Relaxed point defects in Ge3Si13 (P1)

Each is one defect in a periodic cell, named by the atoms that it adds and removes. Nearby atoms may have rearranged, and its site needn't be the most stable one. Unless it was free, the lattice is the bulk crystal's, which may come from another functional.

Ag in place of one Si atom (AgGe12Si51, charge -3), relaxed in r2SCAN:
64
Lattice="3.3583 -1.1066 -9.6276 5.5954 -10.1928 0.0001 -7.8324 -10.1933 0.0003" pbc="T T T"
Ge 3.344 -1.113 -9.609
Ge -2.253 -15.269 -9.192
Ge 4.448 -15.29 -9.19
Ge -1.069 -13.121 -9.082
Ge 5.588 -13.119 -9.034
Si 1.124 -17.11 -8.527
Si 2.245 -6.885 -8.522
Si 2.194 -15.014 -8.419
Si 3.311 -4.811 -8.438
Si -1.13 -8.758 -7.981
Si 5.599 -8.755 -7.968
Si -1.11 -16.874 -7.799
Si 0.006 -6.684 -7.799
Si 2.219 -10.537 -7.362
Si -4.475 -10.584 -7.333
Si -3.361 -8.502 -7.19
Si 3.364 -8.478 -7.211
Si -1.159 -12.4 -6.793
Si 5.592 -12.381 -6.735
Si -0.02 -10.33 -6.603
Si 6.723 -10.315 -6.583
Ge 2.227 -14.202 -6.165
Ge 3.37 -3.998 -6.197
Si -3.324 -12.106 -6.009
Si 3.359 -12.094 -6.022
Si -1.106 -16.099 -5.561
Si -0.013 -5.892 -5.568
Si -0.046 -13.976 -5.415
Si 1.09 -3.797 -5.397
Si -3.331 -7.718 -4.956
Si 3.354 -7.713 -4.981
Si 3.348 -15.843 -4.854
Si 4.491 -5.661 -4.852
Si -0.027 -9.527 -4.367
Si -1.161 -19.775 -4.329
Si 0.007 -17.708 -4.22
Si 1.131 -7.488 -4.243
Si 3.339 -11.383 -3.77
Ag -3.359 -11.344 -3.742
Si 4.443 -9.291 -3.638
Si -2.219 -9.245 -3.622
Si -0.02 -13.276 -3.155
Si 1.073 -3.02 -3.158
Si 1.088 -11.168 -3.05
Si -5.631 -11.16 -3.033
Ge -3.325 -15.068 -2.577
Ge -2.248 -4.914 -2.575
Si -2.21 -12.975 -2.45
Si 4.452 -12.993 -2.434
Si 0.014 -16.975 -1.973
Si 1.16 -6.753 -1.987
Si 1.086 -14.886 -1.864
Si 2.211 -4.656 -1.869
Si -2.249 -8.586 -1.405
Si 4.439 -8.644 -1.379
Ge -2.248 -16.755 -1.184
Ge -1.085 -6.531 -1.155
Si -5.616 -10.43 -0.826
Si 1.118 -10.408 -0.809
Si -4.47 -8.365 -0.627
Si 2.242 -8.341 -0.62
Si -2.19 -12.381 -0.218
Si -1.114 -2.126 -0.174
Ge -1.146 -10.22 -0.024

Ag in place of one Si atom (AgGe12Si51, charge -1), relaxed in r2SCAN:
64
Lattice="3.3583 -1.1066 -9.6276 5.5954 -10.1928 0.0001 -7.8324 -10.1933 0.0003" pbc="T T T"
Ge 2.251 -11.314 -9.613
Ge -2.252 -15.262 -9.172
Ge 4.446 -15.286 -9.173
Ge -1.102 -13.106 -9.035
Ge 5.59 -13.124 -9.032
Si 1.116 -17.09 -8.54
Si 2.229 -6.895 -8.534
Si 2.207 -15.023 -8.366
Si 3.318 -4.793 -8.439
Si -1.118 -8.768 -8.008
Si 5.593 -8.735 -7.978
Si -1.108 -16.865 -7.792
Si -0.001 -6.693 -7.804
Si -4.523 -10.52 -7.442
Si 2.257 -10.53 -7.341
Si -3.351 -8.487 -7.241
Si 3.372 -8.453 -7.211
Si -1.149 -12.36 -6.742
Si 5.59 -12.386 -6.743
Si 0.021 -10.312 -6.627
Si 6.699 -10.309 -6.614
Ge 3.36 -3.963 -6.153
Ge 2.22 -14.231 -6.117
Si -3.375 -11.985 -6.104
Si 3.369 -12.118 -6.007
Si -1.099 -16.098 -5.553
Si -0.01 -5.903 -5.572
Si -0.063 -13.974 -5.381
Si 1.068 -3.801 -5.397
Si -3.335 -7.795 -4.982
Si 3.379 -7.69 -4.981
Si -3.326 -15.816 -4.836
Si -2.239 -5.699 -4.824
Si -1.148 -19.789 -4.359
Si 0.088 -9.536 -4.394
Si 0.014 -17.726 -4.226
Si 1.161 -7.457 -4.236
Si 3.359 -11.387 -3.769
Ag -3.389 -11.406 -3.75
Si -2.106 -9.341 -3.694
Si 4.457 -9.29 -3.653
Si -0.03 -13.242 -3.131
Si -5.693 -11.242 -3.054
Si 1.019 -3.079 -3.146
Si 1.13 -11.17 -3.034
Ge -3.345 -15.008 -2.573
Ge -2.284 -4.922 -2.57
Si 4.424 -13.009 -2.425
Si -2.191 -12.913 -2.298
Si 0.013 -16.973 -1.989
Si 1.158 -6.756 -1.981
Si 1.058 -14.878 -1.844
Si 2.201 -4.65 -1.847
Si -2.258 -8.675 -1.42
Si 4.431 -8.606 -1.413
Ge -2.242 -16.713 -1.201
Ge -1.106 -6.552 -1.198
Si -5.602 -10.449 -0.845
Si 1.138 -10.405 -0.801
Si -4.476 -8.379 -0.657
Si 2.242 -8.335 -0.619
Si -1.124 -2.129 -0.179
Si -2.186 -12.344 -0.079
Ge 5.574 -10.196 -0.07

Ag in place of one Si atom (AgGe12Si51, charge +1, atomic moments summing to 1 μB), relaxed in r2SCAN:
64
Lattice="3.3583 -1.1066 -9.6276 5.5954 -10.1928 0.0001 -7.8324 -10.1933 0.0003" pbc="T T T"
Ge 4.458 -15.278 -9.183
Ge -2.264 -15.3 -9.069
Ge -1.103 -13.125 -9.076
Ge 5.601 -13.124 -9.046
Si 1.134 -17.095 -8.533
Si 2.218 -6.913 -8.524
Si 3.288 -4.825 -8.457
Si 2.204 -15.011 -8.444
Si 5.591 -8.758 -7.954
Si -1.125 -8.746 -7.978
Si -1.086 -16.909 -7.775
Si -0.003 -6.682 -7.797
Si -4.477 -10.543 -7.35
Si 2.242 -10.547 -7.344
Si -3.345 -8.485 -7.208
Si 3.364 -8.48 -7.203
Si 5.587 -12.377 -6.767
Si -1.126 -12.401 -6.737
Si 0.006 -10.309 -6.63
Si 6.72 -10.324 -6.605
Ge 2.237 -14.233 -6.183
Ge 3.348 -4.038 -6.176
Si -3.348 -12.122 -6.03
Si 3.369 -12.121 -6.02
Si -1.102 -16.091 -5.552
Si -0.009 -5.9 -5.568
Si -0.025 -13.996 -5.412
Si 1.069 -3.803 -5.447
Si -3.356 -7.74 -4.973
Si 3.366 -7.742 -4.96
Si 4.489 -5.68 -4.863
Si -2.235 -5.681 -4.847
Si -1.126 -19.741 -4.38
Si -0.015 -9.564 -4.354
Si 0.012 -17.682 -4.219
Si 1.139 -7.461 -4.219
Si -3.356 -11.397 -3.784
Si 3.345 -11.376 -3.786
Si -2.25 -9.317 -3.625
Si 4.479 -9.321 -3.616
Si 1.034 -2.943 -3.274
Si 0.008 -13.234 -3.18
Si -5.589 -11.14 -3.054
Si 1.124 -11.148 -3.043
Ge -3.256 -15.078 -2.609
Ge -2.25 -4.877 -2.6
Si 4.456 -12.952 -2.446
Si -2.202 -12.943 -2.444
Si 0.043 -16.956 -1.981
Si 1.087 -14.854 -1.85
Si 1.082 -6.854 -1.92
Ag 2.162 -4.638 -1.902
Si -2.285 -8.637 -1.373
Si 4.457 -8.612 -1.375
Ge -2.204 -16.737 -1.177
Ge -1.146 -6.535 -1.18
Si -5.592 -10.411 -0.811
Si 1.13 -10.42 -0.803
Si 2.26 -8.36 -0.585
Si -4.478 -8.348 -0.612
Si -2.208 -12.323 -0.178
Si -1.106 -2.118 -0.188
Ge -1.113 -10.197 0
Ge -0.001 -0.008 0.001

Ag in place of one Si atom (AgGe12Si51, charge +3), relaxed in r2SCAN:
64
Lattice="3.3583 -1.1066 -9.6276 5.5954 -10.1928 0.0001 -7.8324 -10.1933 0.0003" pbc="T T T"
Ge 2.236 -11.285 -9.615
Ge 3.353 -1.11 -9.609
Ge 4.447 -15.264 -9.18
Ge -2.241 -15.223 -9.044
Ge -1.089 -13.069 -9.047
Ge 5.592 -13.116 -9.023
Si 1.124 -17.079 -8.506
Si 2.219 -6.914 -8.525
Si 3.275 -4.823 -8.473
Si 2.198 -15.001 -8.432
Si -1.139 -8.734 -7.972
Si 5.574 -8.747 -7.949
Si -1.105 -16.901 -7.773
Si -0.009 -6.675 -7.807
Si -4.491 -10.535 -7.342
Si 2.233 -10.548 -7.332
Si -3.357 -8.484 -7.196
Si 3.354 -8.488 -7.206
Si -1.14 -12.385 -6.71
Si 5.57 -12.363 -6.746
Si -0.002 -10.304 -6.631
Si 6.714 -10.321 -6.594
Ge 2.222 -14.234 -6.172
Ge 3.35 -4.033 -6.187
Si -3.362 -12.117 -6.025
Si 3.352 -12.129 -6.006
Si -0.033 -5.913 -5.576
Si -1.12 -16.084 -5.538
Si -0.04 -13.994 -5.399
Si 1.071 -3.834 -5.447
Si 3.351 -7.77 -4.966
Si -3.366 -7.742 -4.964
Si 4.443 -5.697 -4.865
Si 3.342 -15.876 -4.84
Si -1.153 -19.752 -4.371
Si -0.033 -9.592 -4.35
Si 1.122 -7.5 -4.259
Si -0.007 -17.699 -4.207
Si -3.372 -11.39 -3.783
Si 3.339 -11.387 -3.779
Si -2.261 -9.319 -3.617
Si 4.463 -9.334 -3.603
Si 1.033 -2.936 -3.284
Si -0.02 -13.243 -3.168
Si 1.114 -11.161 -3.022
Si -5.584 -11.146 -3.024
Ge -3.241 -15.089 -2.619
Ge -2.273 -4.883 -2.598
Si 4.453 -12.978 -2.421
Si -2.242 -12.924 -2.418
Si 0.013 -16.928 -1.986
Si 1.055 -6.925 -1.979
Ag 2.13 -4.674 -1.856
Si 1.07 -14.844 -1.84
Si -2.304 -8.634 -1.371
Si 4.447 -8.623 -1.369
Ge -1.145 -6.523 -1.181
Ge -2.246 -16.748 -1.133
Si -5.604 -10.388 -0.795
Si 1.111 -10.402 -0.794
Si 2.269 -8.353 -0.571
Si -4.497 -8.327 -0.606
Si -2.212 -12.305 -0.157
Si -1.117 -2.101 -0.18

Ag in place of one Si atom (AgGe12Si51, charge -2, atomic moments summing to 0.5 μB), relaxed in r2SCAN:
64
Lattice="3.3583 -1.1066 -9.6276 5.5954 -10.1928 0.0001 -7.8324 -10.1933 0.0003" pbc="T T T"
Ge 4.465 -15.302 -9.19
Ge -2.283 -15.368 -9.145
Ge -1.136 -13.188 -9.068
Ge 5.607 -13.147 -9.074
Si 1.123 -17.111 -8.569
Si 2.198 -15.024 -8.461
Si 2.233 -6.907 -8.535
Si 3.323 -4.823 -8.418
Si -1.118 -8.757 -7.983
Si 5.603 -8.759 -7.973
Si -1.087 -16.895 -7.781
Si 0.011 -6.694 -7.787
Si -4.473 -10.552 -7.354
Si 2.238 -10.55 -7.356
Si -3.345 -8.481 -7.222
Si 3.37 -8.481 -7.202
Si -1.121 -12.404 -6.772
Si 5.592 -12.396 -6.794
Si -0.005 -10.326 -6.624
Si 6.714 -10.326 -6.614
Ge 2.238 -14.234 -6.193
Ge 3.32 -4.043 -6.154
Si -3.347 -12.133 -6.025
Si 3.377 -12.117 -6.026
Si -1.097 -16.094 -5.579
Si 0.017 -5.891 -5.556
Si -0.03 -13.992 -5.422
Si 1.047 -3.759 -5.416
Si -3.358 -7.736 -4.979
Si 3.368 -7.716 -4.961
Si -3.308 -15.854 -4.84
Si -2.22 -5.68 -4.849
Si -1.108 -19.718 -4.387
Si -0.021 -9.549 -4.385
Si 0.015 -17.651 -4.231
Si 1.13 -7.476 -4.189
Si -3.361 -11.408 -3.778
Si 3.336 -11.366 -3.785
Si -2.257 -9.328 -3.632
Si 4.483 -9.309 -3.632
Si 1.044 -2.952 -3.25
Si 0.016 -13.22 -3.188
Si -5.62 -11.14 -3.083
Si 1.112 -11.135 -3.07
Ge -3.375 -15.059 -2.589
Ge -2.219 -4.876 -2.591
Si -2.194 -12.991 -2.465
Si 4.474 -12.926 -2.473
Si 0.057 -16.987 -1.976
Si 1.098 -14.871 -1.867
Si 1.119 -6.824 -1.917
Ag 2.094 -4.634 -1.934
Si -2.285 -8.642 -1.373
Si 4.458 -8.601 -1.382
Ge -2.194 -16.712 -1.238
Ge -1.12 -6.573 -1.187
Si -5.588 -10.442 -0.821
Si 1.145 -10.445 -0.817
Si -4.478 -8.377 -0.615
Si 2.237 -8.379 -0.609
Si -2.227 -12.339 -0.198
Si -1.092 -2.149 -0.193
Ge -1.108 -10.224 -0.013
Ge -0.004 -0.018 -0.015

Ag in place of one Si atom (AgGe12Si51, atomic moments summing to 0.5 μB), relaxed in r2SCAN:
64
Lattice="3.3583 -1.1066 -9.6276 5.5954 -10.1928 0.0001 -7.8324 -10.1933 0.0003" pbc="T T T"
Ge 4.454 -15.299 -9.189
Ge -2.306 -15.382 -9.08
Ge -1.134 -13.188 -9.105
Ge 5.596 -13.146 -9.072
Si 1.121 -17.102 -8.559
Si 2.196 -15.019 -8.458
Si 2.204 -6.917 -8.519
Si 3.277 -4.831 -8.446
Si -1.13 -8.759 -7.98
Si 5.59 -8.771 -7.95
Si -1.087 -16.923 -7.764
Si -0.011 -6.695 -7.787
Si -4.479 -10.551 -7.362
Si 2.239 -10.551 -7.352
Si -3.353 -8.487 -7.224
Si 3.359 -8.481 -7.197
Si -1.125 -12.418 -6.767
Si 5.591 -12.389 -6.795
Si 0.002 -10.319 -6.633
Si 6.719 -10.334 -6.611
Ge 2.242 -14.235 -6.196
Ge 3.341 -4.042 -6.184
Si -3.345 -12.129 -6.044
Si 3.378 -12.122 -6.032
Si -1.088 -16.094 -5.558
Si -0.001 -5.897 -5.56
Si 1.064 -3.788 -5.462
Si -0.019 -13.996 -5.425
Si -3.352 -7.737 -4.984
Si 3.369 -7.726 -4.953
Si -3.318 -15.863 -4.876
Si -2.23 -5.679 -4.849
Si -1.115 -19.731 -4.39
Si 0.006 -9.549 -4.358
Si 0.019 -17.67 -4.222
Si 1.148 -7.433 -4.175
Si -3.34 -11.389 -3.801
Si 3.376 -11.385 -3.79
Si -2.239 -9.313 -3.639
Si 4.488 -9.316 -3.624
Si 1.104 -2.962 -3.297
Si 0.028 -13.224 -3.194
Si -5.583 -11.132 -3.084
Si 1.149 -11.147 -3.059
Ge -3.314 -15.012 -2.656
Ge -2.233 -4.882 -2.597
Si 4.513 -12.968 -2.463
Si -2.174 -12.941 -2.473
Si 0.029 -16.962 -1.98
Si 1.094 -14.863 -1.862
Si 1.071 -6.832 -1.851
Ag 2.151 -4.651 -1.897
Si -2.302 -8.65 -1.379
Si 4.445 -8.6 -1.382
Ge -2.242 -16.697 -1.225
Ge -1.17 -6.562 -1.168
Si -5.598 -10.435 -0.827
Si 1.127 -10.446 -0.813
Si -4.495 -8.364 -0.617
Si 2.24 -8.384 -0.58
Si -2.222 -12.338 -0.199
Si -1.104 -2.131 -0.204
Ge -1.124 -10.214 -0.01
Ge 5.588 -10.204 -0.016

Ag in place of one Si atom (AgGe12Si51, charge +2, atomic moments summing to 0.5 μB), relaxed in r2SCAN:
64
Lattice="3.3583 -1.1066 -9.6276 5.5954 -10.1928 0.0001 -7.8324 -10.1933 0.0003" pbc="T T T"
Ge 4.46 -15.257 -9.189
Ge -2.277 -15.234 -9.063
Ge -1.09 -13.085 -9.073
Ge 5.604 -13.106 -9.026
Si 1.137 -17.072 -8.548
Si 2.219 -6.898 -8.523
Si 2.208 -14.992 -8.448
Si 3.279 -4.807 -8.448
Si -1.125 -8.727 -7.982
Si 5.587 -8.736 -7.959
Si -1.086 -16.891 -7.809
Si -0.002 -6.665 -7.805
Si -4.472 -10.524 -7.355
Si 2.247 -10.536 -7.343
Si -3.345 -8.467 -7.219
Si 3.364 -8.469 -7.206
Si -1.123 -12.384 -6.731
Si 5.59 -12.355 -6.746
Si 0.011 -10.295 -6.636
Si 6.73 -10.309 -6.605
Ge 2.242 -14.224 -6.185
Ge 3.361 -4.023 -6.172
Si -3.346 -12.105 -6.033
Si 3.371 -12.114 -6.013
Si -1.095 -16.08 -5.577
Si -0.013 -5.896 -5.575
Si -0.018 -13.984 -5.414
Si 1.09 -3.814 -5.425
Si -3.345 -7.729 -4.981
Si 3.37 -7.735 -4.964
Si 4.503 -5.679 -4.882
Si -2.233 -5.668 -4.847
Si -1.128 -19.739 -4.381
Si -0.003 -9.566 -4.354
Si 0.02 -17.682 -4.231
Si 1.14 -7.464 -4.236
Si -3.343 -11.378 -3.79
Si 3.367 -11.371 -3.783
Si -2.239 -9.302 -3.63
Si 4.485 -9.313 -3.614
Si 1.047 -2.941 -3.256
Si 0.02 -13.22 -3.184
Si -5.566 -11.142 -3.036
Si 1.143 -11.143 -3.03
Ge -3.227 -15.041 -2.653
Ge -2.253 -4.873 -2.6
Si 4.469 -12.963 -2.419
Si -2.184 -12.913 -2.449
Si 0.042 -16.927 -2
Si 1.09 -14.834 -1.853
Si 1.044 -6.853 -1.949
Ag 2.208 -4.671 -1.876
Si -2.292 -8.63 -1.376
Si 4.46 -8.59 -1.381
Ge -2.211 -16.714 -1.19
Ge -1.162 -6.528 -1.174
Si -5.591 -10.38 -0.807
Si 1.13 -10.388 -0.797
Si -4.484 -8.318 -0.621
Si 2.271 -8.328 -0.588
Si -2.203 -12.306 -0.181
Si -1.11 -2.094 -0.175
Ge -2.235 -20.375 0.001
Ge -1.113 -10.179 0
